Relaxed point defects in YRhO3 (Pnma)

Each is one defect in a periodic cell, named by the atoms that it adds and removes. Nearby atoms may have rearranged, and its site needn't be the most stable one. Unless it was free, the lattice is the bulk crystal's, which may come from another functional.

One O vacancy (O47Rh16Y16), loosely relaxed in r2SCAN:
79
Lattice="0 0 10.454 -5.7509 -7.5859 5.227 5.7509 -7.5859 5.227" pbc="T T T"
Rh -2.876 -3.802 2.633
Y -0.476 -1.92 2.779
O 1.095 -3.336 3.54
O -1.814 -3.354 4.344
O -0.306 -5.695 4.525
Rh -0.006 -3.8 5.234
Y 3.351 -5.68 5.363
Y -2.4 -5.645 5.407
O 0.287 -1.894 5.917
O -3.945 -7.147 6.116
O 1.783 -7.114 6.148
O 1.783 -4.26 6.14
O -1.102 -7.088 6.883
O 4.62 -7.111 6.876
O -1.103 -4.22 6.92
O -2.574 -9.482 7.139
O 3.173 -9.482 7.215
Y 0.472 -5.671 7.681
Rh -2.868 -7.589 7.828
Rh 2.867 -7.576 7.852
Y -0.474 -9.508 7.965
Y -0.514 -1.942 7.985
O 2.581 -5.682 8.527
O -3.209 -5.705 8.554
O -4.659 -8.06 8.749
O 1.09 -10.925 8.774
O 1.086 -8.061 8.768
O 1.081 -3.352 8.75
O -1.786 -10.913 9.526
O -1.778 -8.066 9.517
O 3.976 -8.066 9.522
O -1.812 -3.332 9.573
O -0.298 -13.278 9.753
O -0.299 -5.69 9.763
Y -3.359 -9.482 10.289
Y 2.387 -9.467 10.315
Rh 0.004 -0.007 10.429
Rh -0.006 -11.384 10.463
Rh -0.003 -7.585 10.454
Rh -0.004 -3.793 10.456
Y -2.4 -5.681 10.603
Y 3.384 -5.652 10.604
O 0.287 -1.896 11.144
O 0.289 -9.484 11.152
O -3.976 -7.101 11.383
O 1.777 -7.097 11.377
O 1.793 -4.237 11.36
O 1.715 -11.869 11.45
O 4.637 -7.082 12.116
O -1.034 -11.787 12.202
O -1.084 -7.121 12.156
O -1.082 -4.237 12.164
O -2.581 -9.478 12.366
O 3.116 -9.489 12.409
Y 0.477 -13.368 12.885
Y 0.481 -5.668 12.902
Rh -2.867 -11.379 13.058
Rh -2.881 -7.585 13.068
Rh 2.865 -7.593 13.06
Rh 2.731 -11.352 13.172
Y -0.512 -9.509 13.22
O -3.183 -5.698 13.771
O 2.572 -5.691 13.752
O 1.141 -8.19 14.027
O -4.661 -8.092 13.983
O -1.758 -10.928 14.73
O -1.758 -8.107 14.721
O 3.981 -8.063 14.735
O -0.276 -13.271 14.954
Rh 0.106 -11.349 15.535
Y -3.354 -9.496 15.516
Y 2.451 -9.45 15.608
Rh 0.001 -15.165 15.674
Rh 0.007 -7.599 15.661
O 0.316 -9.485 16.337
O 1.8 -11.846 16.605
O -1.098 -11.802 17.351
Y 0.47 -13.246 18.115
Rh -2.87 -11.378 18.289

One O vacancy (O47Rh16Y16, charge -2), loosely relaxed in r2SCAN:
79
Lattice="0 0 10.454 -5.7509 -7.5859 5.227 5.7509 -7.5859 5.227" pbc="T T T"
Rh -2.879 -3.806 2.647
Rh 2.872 -3.793 2.644
Y -0.491 -1.921 2.773
O 1.066 -3.305 3.493
O -1.831 -3.371 4.373
O -0.312 -5.695 4.498
Rh 0.034 -3.799 5.208
Y 3.362 -5.687 5.372
Y -2.375 -5.554 5.456
O 0.302 -1.898 5.927
O -3.934 -7.11 6.106
O 1.809 -4.262 6.118
O 1.777 -7.104 6.152
O -1.114 -7.059 6.87
O 4.627 -7.105 6.874
O -0.999 -4.2 6.895
O -2.573 -9.483 7.133
O 3.158 -9.486 7.193
Y 0.484 -5.658 7.673
Rh -2.87 -7.584 7.819
Rh 2.864 -7.584 7.854
Y -0.485 -9.554 7.95
Y -0.543 -2.018 7.979
O 2.588 -5.687 8.543
O -3.222 -5.703 8.56
O -4.665 -8.059 8.736
O 1.083 -10.936 8.775
O 1.084 -8.094 8.776
O 1.093 -3.368 8.753
O -1.772 -8.089 9.498
O 3.978 -8.096 9.519
O -1.804 -10.918 9.563
O -1.82 -3.345 9.572
O -0.3 -13.281 9.739
O -0.3 -5.688 9.754
Y -3.364 -9.485 10.282
Y 2.377 -9.486 10.326
Rh -5.75 -7.586 10.445
Rh -0.015 -11.386 10.463
Rh -0.009 -7.582 10.453
Rh -0.002 -3.791 10.462
Y -2.405 -5.647 10.589
Y 3.414 -5.601 10.633
O 0.3 -1.892 11.149
O 0.28 -9.477 11.16
O 1.71 -11.818 11.425
O -3.97 -7.095 11.379
O 1.771 -7.065 11.38
O 1.811 -4.21 11.364
O -1.109 -7.058 12.127
O 4.636 -7.074 12.11
O -1.031 -11.799 12.2
O -1.085 -4.21 12.182
O -2.545 -9.481 12.354
O 3.098 -9.479 12.409
Y 0.49 -13.344 12.906
Y 0.483 -5.641 12.889
Rh -2.861 -11.383 13.053
Rh -2.872 -7.593 13.069
Rh 2.863 -7.585 13.06
Rh 2.629 -11.314 13.207
Y -0.467 -9.594 13.254
O -3.185 -5.707 13.802
O 2.551 -5.688 13.785
O 1.132 -8.183 14.022
O -4.654 -8.136 13.981
O -1.776 -10.97 14.75
O -1.729 -8.166 14.685
O 3.986 -8.089 14.729
O -0.279 -13.281 14.956
Rh 0.124 -11.337 15.501
Y -3.346 -9.519 15.511
Y 2.417 -9.489 15.573
Rh -5.736 -7.595 15.648
Rh -0.001 -7.594 15.653
O 0.3 -9.479 16.341
O 1.814 -11.846 16.619
O -1.124 -11.818 17.433
Y 0.473 -13.232 18.097

One O vacancy (O47Rh16Y16, charge -1, atomic moments summing to 1.1 μB), loosely relaxed in r2SCAN:
79
Lattice="0 0 10.454 -5.7509 -7.5859 5.227 5.7509 -7.5859 5.227" pbc="T T T"
Rh -2.873 -3.806 2.638
Rh 2.868 -3.795 2.635
Y -0.484 -1.917 2.778
O 1.077 -3.31 3.514
O -1.817 -3.361 4.359
O -0.309 -5.693 4.51
Rh 0.02 -3.8 5.218
Y 3.356 -5.681 5.369
Y -2.385 -5.597 5.435
O 0.293 -1.895 5.922
O -3.94 -7.128 6.111
O 1.782 -7.109 6.148
O 1.797 -4.261 6.129
O -1.108 -7.076 6.874
O 4.622 -7.104 6.876
O -1.037 -4.212 6.898
O -2.575 -9.485 7.138
O 3.166 -9.485 7.2
Y 0.476 -5.668 7.676
Rh -2.867 -7.588 7.823
Y -0.481 -9.542 7.95
Rh 2.865 -7.582 7.852
Y -0.529 -1.984 7.98
O 2.584 -5.687 8.538
O -3.217 -5.707 8.558
O -4.662 -8.057 8.742
O 1.092 -10.929 8.777
O 1.084 -8.08 8.767
O 1.087 -3.357 8.758
O -1.802 -10.918 9.547
O -1.773 -8.079 9.506
O 3.978 -8.083 9.517
O -1.81 -3.339 9.584
O -0.299 -13.28 9.747
O -0.299 -5.689 9.76
Y -3.363 -9.478 10.287
Y 2.384 -9.475 10.322
Rh -0.004 -7.585 10.45
Rh -0.012 -11.384 10.462
Rh -0.001 -3.793 10.464
Y -2.405 -5.666 10.595
Y 3.404 -5.618 10.625
O 0.294 -1.893 11.147
O 0.285 -9.481 11.153
O 1.71 -11.84 11.441
O -3.971 -7.105 11.377
O 1.778 -7.085 11.374
O 1.798 -4.229 11.366
O -1.095 -7.097 12.14
O 4.637 -7.077 12.11
O -1.037 -11.789 12.201
O -1.081 -4.231 12.169
O -2.565 -9.48 12.364
O 3.106 -9.48 12.412
Y 0.485 -13.351 12.895
Y 0.481 -5.664 12.896
Rh -2.865 -11.383 13.059
Rh -2.877 -7.588 13.069
Rh 2.866 -7.586 13.059
Rh 2.677 -11.331 13.195
Y -0.487 -9.551 13.236
O -3.183 -5.701 13.787
O 2.556 -5.69 13.775
O 1.136 -8.178 14.019
O -4.659 -8.112 13.983
O -1.774 -10.949 14.74
O -1.743 -8.133 14.705
O 3.986 -8.078 14.728
O -0.28 -13.277 14.951
Rh 0.122 -11.338 15.497
Y -3.35 -9.501 15.516
Y 2.435 -9.469 15.584
Rh 0.001 -15.168 15.671
Rh -5.743 -7.593 15.653
Rh 0.005 -7.594 15.656
O 0.307 -9.48 16.331
O 1.802 -11.852 16.616
O -1.122 -11.813 17.416
Y 0.468 -13.235 18.104

One O vacancy (O47Rh16Y16, charge +1, atomic moments summing to 1 μB), loosely relaxed in r2SCAN:
79
Lattice="0 0 10.454 -5.7509 -7.5859 5.227 5.7509 -7.5859 5.227" pbc="T T T"
Rh -2.874 -3.802 2.63
Y -0.468 -1.923 2.773
O 1.099 -3.344 3.54
O -1.805 -3.355 4.336
O -0.294 -5.698 4.535
Rh 0 -3.802 5.231
Y 3.345 -5.674 5.354
Y -2.4 -5.65 5.395
O 0.286 -1.892 5.894
O -3.945 -7.147 6.117
O 1.793 -7.126 6.139
O 1.783 -4.262 6.144
O -1.096 -7.098 6.876
O 4.614 -7.11 6.859
O -1.089 -4.219 6.911
O -2.578 -9.476 7.155
O 3.176 -9.481 7.219
Y 0.476 -5.677 7.683
Rh -2.863 -7.582 7.827
Rh 2.871 -7.575 7.848
Y -0.461 -9.51 7.96
Y -0.489 -1.941 7.973
O -3.203 -5.693 8.531
O 2.59 -5.682 8.516
O -4.656 -8.049 8.744
O 1.097 -10.928 8.779
O 1.092 -8.057 8.766
O 1.089 -3.352 8.752
O -1.782 -10.924 9.529
O -1.769 -8.065 9.506
O 3.985 -8.063 9.511
O -1.815 -3.346 9.563
O -0.291 -13.277 9.763
O -0.295 -5.69 9.769
Y -3.347 -9.478 10.29
Y 2.4 -9.463 10.305
Rh -0.004 -3.791 10.449
Rh 0 -11.385 10.466
Rh 0.002 -7.585 10.45
Y -2.403 -5.683 10.603
Y 3.378 -5.645 10.597
O 0.296 -9.483 11.138
O 0.284 -1.895 11.128
O -3.971 -7.109 11.377
O 1.78 -7.099 11.377
O 1.79 -4.231 11.359
O 1.722 -11.863 11.457
O 4.639 -7.09 12.107
O -1.025 -11.775 12.206
O -1.082 -7.129 12.15
O -1.085 -4.238 12.153
O -2.583 -9.478 12.37
O 3.118 -9.496 12.422
Y 0.46 -13.376 12.88
Y 0.474 -5.669 12.899
Rh -2.862 -11.378 13.057
Rh -2.877 -7.584 13.065
Rh 2.868 -7.6 13.053
Rh 2.747 -11.354 13.16
Y -0.51 -9.504 13.209
O 2.583 -5.697 13.728
O -3.176 -5.697 13.76
O 1.144 -8.182 14.022
O -4.655 -8.084 13.981
O -1.757 -10.934 14.732
O -1.754 -8.1 14.719
O 3.995 -8.071 14.716
O -0.264 -13.267 14.965
Rh 0.101 -11.352 15.545
Y -3.345 -9.492 15.516
Y 2.466 -9.443 15.614
Rh 0.005 -15.161 15.669
Rh -5.744 -7.593 15.651
Rh 0.014 -7.6 15.656
O 0.316 -9.485 16.318
O 1.799 -11.843 16.604
O -1.095 -11.796 17.354
Y 0.472 -13.25 18.117
Rh -2.868 -11.376 18.287

One O vacancy (O47Rh16Y16, charge +1, atomic moments summing to 0.8 μB), loosely relaxed in HSE06:
79
Lattice="0 0 10.454 -5.7509 -7.5859 5.227 5.7509 -7.5859 5.227" pbc="T T T"
Y -0.453 -1.927 2.768
O 1.103 -3.353 3.562
O -1.804 -3.37 4.316
O -0.296 -5.704 4.542
Rh -0.013 -3.801 5.23
Y 3.33 -5.663 5.34
Y -2.415 -5.691 5.357
O 0.289 -1.893 5.876
O -3.96 -7.158 6.136
O 1.792 -7.138 6.147
O 1.768 -4.262 6.164
O 4.603 -7.109 6.847
O -1.102 -7.098 6.87
O -1.11 -4.242 6.917
O -2.571 -9.478 7.172
O 3.189 -9.482 7.241
Y 0.476 -5.696 7.699
Rh -2.865 -7.584 7.829
Rh 2.877 -7.574 7.848
Rh -2.869 -3.795 7.845
Y -0.453 -9.49 7.978
Y -0.451 -1.905 7.965
O -3.189 -5.677 8.507
O 2.588 -5.682 8.506
O 1.1 -10.926 8.782
O -4.655 -8.043 8.753
O 1.102 -8.045 8.781
O 1.095 -3.348 8.762
O -1.776 -10.925 9.524
O -1.771 -8.053 9.506
O 3.992 -8.057 9.498
O -1.791 -3.331 9.524
O -0.299 -13.274 9.78
O -0.3 -5.692 9.777
Y -3.343 -9.477 10.293
Y 2.41 -9.462 10.297
Rh -0.004 -3.792 10.442
Rh -0.001 -0.007 10.431
Rh 0.008 -11.38 10.468
Rh 0.001 -7.587 10.453
Y -2.409 -5.691 10.591
Y 3.345 -5.673 10.585
O 0.308 -9.484 11.138
O 0.281 -1.897 11.123
O 1.733 -11.896 11.449
O -3.985 -7.102 11.39
O 1.766 -7.11 11.391
O 1.781 -4.235 11.379
O -1.09 -7.141 12.144
O 4.629 -7.075 12.094
O -1.097 -4.243 12.133
O -1.015 -11.767 12.212
O -2.613 -9.475 12.376
O 3.185 -9.491 12.371
Y 0.454 -13.4 12.868
Y 0.461 -5.668 12.906
Rh 2.873 -7.606 13.049
Rh -2.865 -11.376 13.063
Rh -2.888 -7.58 13.059
Rh -2.879 -3.804 13.074
Y -0.56 -9.446 13.182
O -3.184 -5.696 13.732
O 2.568 -5.702 13.722
O 1.16 -8.228 14.038
O -4.649 -8.062 13.997
O -1.76 -10.901 14.726
O -1.763 -8.079 14.716
O 4.004 -8.061 14.705
O -0.278 -13.257 14.974
Y -3.346 -9.487 15.54
Rh 0.038 -11.366 15.636
Y 2.499 -9.412 15.65
Rh 0 -15.155 15.666
Rh 0.015 -7.612 15.663
O 0.338 -9.488 16.348
O 1.783 -11.831 16.597
O -1.099 -11.794 17.34
Y 0.457 -13.261 18.143
Rh -2.871 -11.378 18.288

One O vacancy (O47Rh16Y16), relaxed in HSE06:
79
Lattice="0 0 10.454 -5.7509 -7.5859 5.227 5.7509 -7.5859 5.227" pbc="T T T"
Rh -2.876 -3.802 2.634
Y -0.46 -1.921 2.766
O 1.097 -3.335 3.549
O -1.806 -3.357 4.331
O -0.308 -5.695 4.542
Rh -0.003 -3.8 5.231
Y 3.335 -5.68 5.351
Y -2.414 -5.643 5.397
O 0.291 -1.895 5.9
O -3.955 -7.144 6.135
O 1.777 -7.12 6.161
O 1.776 -4.259 6.154
O -1.11 -7.093 6.87
O 4.613 -7.112 6.863
O -1.101 -4.226 6.908
O -2.567 -9.482 7.154
O 3.179 -9.483 7.226
Y 0.459 -5.674 7.694
Rh -2.868 -7.592 7.829
Rh 2.868 -7.579 7.851
Y -0.456 -9.514 7.952
Y -0.496 -1.944 7.974
O -3.213 -5.708 8.539
O 2.578 -5.684 8.512
O 1.101 -10.927 8.79
O -4.652 -8.06 8.761
O 1.095 -8.062 8.781
O 1.088 -3.355 8.764
O -1.78 -10.918 9.515
O -1.771 -8.066 9.503
O 3.985 -8.066 9.507
O -1.802 -3.329 9.562
O -0.302 -13.277 9.774
O -0.305 -5.689 9.78
Y -3.345 -9.483 10.297
Y 2.404 -9.465 10.325
Rh 0.005 -0.007 10.431
Rh -0.006 -11.382 10.468
Rh -0.004 -7.585 10.452
Rh -0.004 -3.793 10.458
Y -2.421 -5.68 10.592
Y 3.369 -5.651 10.596
O 0.294 -9.482 11.138
O 0.293 -1.896 11.127
O -3.986 -7.106 11.395
O 1.767 -7.101 11.392
O 1.786 -4.235 11.372
O 1.707 -11.866 11.465
O -1.097 -7.119 12.138
O 4.629 -7.084 12.1
O -1.05 -11.788 12.186
O -1.089 -4.234 12.152
O -2.585 -9.478 12.38
O 3.123 -9.486 12.425
Y 0.459 -13.365 12.896
Y 0.463 -5.667 12.911
Rh -2.869 -11.38 13.057
Rh -2.885 -7.584 13.067
Rh 2.864 -7.593 13.06
Rh 2.758 -11.361 13.161
Y -0.513 -9.493 13.202
O 2.566 -5.69 13.736
O -3.186 -5.696 13.756
O 1.144 -8.179 14.035
O -4.653 -8.09 13.999
O -1.75 -10.922 14.708
O -1.751 -8.101 14.707
O 3.993 -8.058 14.719
O -0.281 -13.276 14.969
Y -3.339 -9.494 15.527
Rh 0.093 -11.358 15.559
Y 2.473 -9.44 15.617
Rh 0 -15.167 15.672
Rh 0.007 -7.6 15.66
O 0.329 -9.484 16.318
O 1.793 -11.846 16.623
O -1.105 -11.807 17.346
Y 0.455 -13.248 18.129
Rh -2.873 -11.377 18.292

One O vacancy (O47Rh16Y16, charge -1, atomic moments summing to 1.1 μB), loosely relaxed in HSE06:
79
Lattice="0 0 10.454 -5.7509 -7.5859 5.227 5.7509 -7.5859 5.227" pbc="T T T"
Rh -2.872 -3.8 2.64
Rh 2.86 -3.792 2.638
Y -0.467 -1.915 2.763
O 1.081 -3.309 3.526
O -1.807 -3.362 4.343
O -0.308 -5.693 4.527
Rh 0.023 -3.799 5.212
Y 3.341 -5.686 5.357
Y -2.398 -5.59 5.429
O 0.3 -1.896 5.905
O -3.95 -7.126 6.127
O 1.794 -4.26 6.138
O 1.775 -7.11 6.164
O -1.117 -7.08 6.862
O 4.615 -7.106 6.862
O -1.01 -4.221 6.875
O -2.57 -9.486 7.153
O 3.174 -9.483 7.214
Y 0.465 -5.671 7.69
Rh -2.87 -7.594 7.822
Y -0.462 -9.551 7.933
Rh 2.866 -7.581 7.853
Y -0.514 -1.99 7.969
O -3.225 -5.719 8.544
O 2.582 -5.685 8.52
O 1.102 -10.933 8.793
O -4.654 -8.06 8.756
O 1.094 -8.081 8.78
O 1.094 -3.361 8.774
O -1.8 -10.922 9.537
O -1.764 -8.079 9.489
O 3.987 -8.084 9.502
O -1.797 -3.331 9.582
O -0.303 -13.28 9.766
O -0.302 -5.688 9.778
Y -3.347 -9.476 10.299
Y 2.4 -9.476 10.334
Rh -5.749 -7.586 10.443
Rh -0.006 -7.585 10.449
Rh 0.007 -0.01 10.427
Rh -0.015 -11.383 10.463
Rh -0.001 -3.793 10.466
Y -2.423 -5.661 10.578
Y 3.391 -5.614 10.615
O 0.287 -9.481 11.139
O 0.302 -1.894 11.13
O -3.98 -7.106 11.389
O 1.768 -7.086 11.388
O 1.787 -4.228 11.38
O 1.691 -11.836 11.452
O -1.109 -7.089 12.12
O 4.629 -7.08 12.094
O -1.052 -11.79 12.187
O -1.085 -4.227 12.16
O -2.57 -9.478 12.377
O 3.112 -9.47 12.427
Y 0.466 -13.354 12.909
Y 0.461 -5.666 12.906
Rh -2.872 -11.378 13.055
Rh -2.878 -7.586 13.068
Rh 2.865 -7.585 13.058
Rh 2.713 -11.345 13.18
Y -0.494 -9.537 13.22
O -3.183 -5.697 13.771
O 2.547 -5.689 13.759
O 1.139 -8.173 14.028
O -4.651 -8.109 13.997
O -1.774 -10.95 14.715
O -1.735 -8.125 14.691
O 3.996 -8.072 14.712
O -0.288 -13.29 14.963
Rh 0.105 -11.351 15.524
Y -3.332 -9.497 15.524
Y 2.458 -9.462 15.598
Rh 0.007 -7.595 15.656
O 0.318 -9.475 16.31
O 1.806 -11.848 16.633
O -1.147 -11.825 17.432
Y 0.452 -13.232 18.114

One O vacancy (O47Rh16Y16, charge -2), loosely relaxed in HSE06:
79
Lattice="0 0 10.454 -5.7509 -7.5859 5.227 5.7509 -7.5859 5.227" pbc="T T T"
Rh -2.865 -3.804 2.646
Rh 2.842 -3.795 2.663
Y -0.48 -1.904 2.754
O 1.058 -3.285 3.495
O -1.805 -3.367 4.36
O -0.309 -5.691 4.514
Rh 0.057 -3.798 5.193
Rh -0.003 -0.007 5.216
Y 3.351 -5.698 5.364
Y -2.386 -5.542 5.464
O 0.315 -1.899 5.91
O -3.951 -7.104 6.133
O 1.816 -4.26 6.121
O 1.77 -7.105 6.17
O -1.125 -7.068 6.857
O 4.621 -7.105 6.866
O -0.918 -4.223 6.854
O -2.573 -9.491 7.152
O 3.164 -9.487 7.194
Y 0.483 -5.682 7.692
Rh -2.872 -7.595 7.821
Rh 2.878 -3.8 7.826
Y -0.47 -9.575 7.929
Rh 2.866 -7.589 7.852
Y -0.522 -2.026 7.965
O -3.223 -5.72 8.529
O 2.59 -5.692 8.53
O 1.096 -10.945 8.784
O -4.655 -8.06 8.758
O 1.097 -8.102 8.786
O 1.099 -3.373 8.777
O -1.758 -8.091 9.481
O 3.985 -8.104 9.501
O -1.821 -10.926 9.555
O -1.78 -3.345 9.575
O -0.304 -13.281 9.756
O -0.299 -5.687 9.775
Y -3.343 -9.473 10.302
Y 2.389 -9.49 10.336
Rh -0.025 -11.382 10.456
Rh -0.008 -7.584 10.451
Rh 0.006 -3.791 10.469
Y -2.428 -5.638 10.558
Y 3.403 -5.589 10.636
O 0.279 -9.48 11.145
O 0.305 -1.889 11.129
O 1.683 -11.81 11.42
O -3.982 -7.093 11.388
O 1.76 -7.07 11.399
O 1.791 -4.216 11.388
O -1.131 -7.051 12.094
O 4.63 -7.069 12.093
O -1.06 -11.796 12.18
O -1.078 -4.202 12.165
O -2.551 -9.482 12.381
O 3.127 -9.448 12.405
Y 0.472 -13.326 12.922
Y 0.451 -5.658 12.899
Rh -2.872 -7.586 13.068
Rh 2.866 -7.577 13.061
Rh 2.672 -11.31 13.175
Y -0.464 -9.601 13.25
O -3.176 -5.698 13.788
O 2.524 -5.689 13.783
O 1.136 -8.178 14.027
O -4.645 -8.127 14.003
O -1.811 -10.967 14.731
O -1.715 -8.156 14.674
O 3.993 -8.087 14.716
O -0.295 -13.303 14.966
Rh 0.093 -11.339 15.504
Y -3.335 -9.497 15.522
Y 2.43 -9.511 15.565
Rh -5.738 -7.592 15.652
Rh 0.004 -7.588 15.653
O 0.304 -9.461 16.32
O 1.819 -11.833 16.637
O -1.181 -11.848 17.507
Y 0.464 -13.221 18.105
